Relaxed structures: Cmcm YGe3(010) on Fm-3m Al(100)

1 cell of YGe3(010) on 2 of Al(100), with [100] along [001]; the film is strained by +2.4% and −0.5% in the plane and −0.4% along its normal. The learned potential PET-MAD placed the film on the substrate, for up to three pairs of terminations. DFT then relaxed up to 6 Å on each side of the interface, with the rest of the substrate held and the rest of the film rigid, and the same atoms of each slab alone.

The interface (12 Al, 12 Ge and 4 Y atoms), relaxed in r2SCAN+rVV10:
28
Lattice="2.8127 2.8127 0 -2.8127 2.8127 0 0 0 44.8" pbc="T T F"
Al -1.409 4.216 6.827
Al 1.404 4.216 6.827
Al -0.002 2.811 8.857
Al 2.81 2.811 8.857
Al 1.406 1.406 10.871
Al 1.406 4.219 10.871
Al -0.001 0.003 12.946
Al -0.001 2.816 12.948
Al -1.409 1.411 14.936
Al 1.404 1.411 14.961
Al -0.003 0.007 16.934
Al -0.003 2.819 16.953
Y -1.411 1.416 19.401
Ge 1.401 1.416 20.208
Ge -0.005 2.823 21.828
Y -0.005 0.011 22.769
Ge -1.413 1.417 25.042
Ge 1.397 1.421 25.012
Ge -1.411 1.416 27.51
Ge 1.403 1.412 27.48
Y -0.005 2.822 29.749
Ge -0.004 0.01 30.706
Ge -1.412 1.418 32.294
Y 1.4 1.418 33.252
Ge 0.004 2.832 35.54
Ge 2.795 2.829 35.511
Ge -2.803 2.815 38.011
Ge 0.005 2.817 38.03

The strained slab of Cmcm YGe3(010) alone (12 Ge and 4 Y atoms), relaxed in r2SCAN+rVV10:
16
Lattice="2.8127 2.8127 0 -2.8127 2.8127 0 0 0 32" pbc="T T F"
Y -1.417 1.422 6.779
Ge 1.396 1.423 7.321
Ge -0.011 2.828 9.042
Y -0.011 0.016 9.973
Ge -1.419 1.421 12.222
Ge 1.391 1.425 12.192
Ge -1.417 1.42 14.691
Ge 1.397 1.416 14.661
Y -0.011 2.826 16.929
Ge -0.01 0.014 17.887
Ge -1.418 1.422 19.474
Y 1.394 1.422 20.432
Ge -0.003 2.836 22.72
Ge 2.789 2.833 22.692
Ge 0.003 0.006 25.192
Ge -0.001 2.821 25.21

The interface (12 Al, 12 Ge and 4 Y atoms), relaxed in r2SCAN+rVV10:
28
Lattice="2.8127 2.8127 0 -2.8127 2.8127 0 0 0 44.8" pbc="T T F"
Al -1.409 4.216 7.024
Al 1.404 4.216 7.024
Al -0.002 2.811 9.054
Al 2.81 2.811 9.054
Al 1.406 1.406 11.068
Al 1.406 4.219 11.068
Al 0.001 0.012 13.117
Al 0.003 2.805 13.118
Al -1.397 1.409 15.118
Al 1.405 1.412 15.117
Al 0.009 0.011 17.071
Al 0.005 2.813 17.082
Ge 1.43 2.837 19.268
Ge -1.399 2.854 19.284
Y 0.029 4.246 21.538
Ge 0.03 1.433 22.463
Ge -1.374 2.841 24.053
Y 1.438 2.841 25.011
Ge 0.029 1.438 27.25
Ge 0.032 4.246 27.28
Ge 0.035 1.429 29.718
Ge 0.033 4.245 29.748
Y -1.373 2.839 31.987
Ge 1.44 2.839 32.944
Ge 0.034 4.246 34.549
Y 0.034 1.433 35.41
Ge 1.453 2.83 37.842
Ge -1.365 2.848 37.852

The strained slab of Cmcm YGe3(010) alone (12 Ge and 4 Y atoms), relaxed in r2SCAN+rVV10:
16
Lattice="2.8127 2.8127 0 -2.8127 2.8127 0 0 0 33.6" pbc="T T F"
Ge 1.662 2.687 7.207
Ge -0.157 1.693 8.54
Y 0.046 4.301 9.994
Ge 0.078 1.456 11.056
Ge -1.316 2.852 12.587
Y 1.496 2.852 13.545
Ge 0.087 1.448 15.784
Ge 0.09 4.256 15.814
Ge 0.093 1.439 18.252
Ge 0.091 4.255 18.282
Y -1.315 2.849 20.521
Ge 1.498 2.85 21.478
Ge 0.092 4.257 23.083
Y 0.092 1.443 23.944
Ge 1.511 2.84 26.376
Ge -1.308 2.858 26.386

The interface (12 Al, 12 Ge and 4 Y atoms), relaxed in r2SCAN+rVV10:
28
Lattice="2.8127 2.8127 0 -2.8127 2.8127 0 0 0 44.8" pbc="T T F"
Al -1.409 4.216 7.102
Al 1.404 4.216 7.102
Al -0.002 2.811 9.132
Al 2.81 2.811 9.132
Al 1.406 1.406 11.146
Al 1.406 4.219 11.146
Al -0.002 2.814 13.214
Al 2.804 2.817 13.208
Al 1.397 1.411 15.235
Al 1.397 4.225 15.236
Al -0.013 2.821 17.224
Al 2.799 2.822 17.18
Ge -0.057 1.394 19.504
Ge -0.031 4.27 19.493
Ge -0.061 1.468 22.01
Ge -0.067 4.218 21.987
Y 1.375 2.852 24.247
Ge -1.437 2.852 25.205
Ge -0.033 1.448 26.793
Y -0.033 4.261 27.75
Ge -1.442 2.857 29.989
Ge 1.373 2.853 30.019
Ge -1.436 2.848 32.458
Ge 1.375 2.852 32.487
Y -0.03 1.445 34.7
Ge -0.027 4.258 35.667
Ge 1.379 2.852 37.382
Y -1.433 2.854 37.891

The strained slab of Cmcm YGe3(010) alone (12 Ge and 4 Y atoms), relaxed in r2SCAN+rVV10:
16
Lattice="2.8127 2.8127 0 -2.8127 2.8127 0 0 0 32" pbc="T T F"
Ge -0.045 1.417 6.827
Ge -0.047 4.241 6.825
Ge -0.052 1.43 9.334
Ge -0.052 4.236 9.324
Y 1.353 2.835 11.566
Ge -1.459 2.835 12.524
Ge -0.054 1.431 14.112
Y -0.055 4.243 15.069
Ge -1.464 2.84 17.308
Ge 1.352 2.835 17.338
Ge -1.457 2.831 19.776
Ge 1.353 2.835 19.806
Y -0.051 1.428 22.02
Ge -0.048 4.24 22.986
Ge 1.358 2.835 24.701
Y -1.455 2.837 25.209
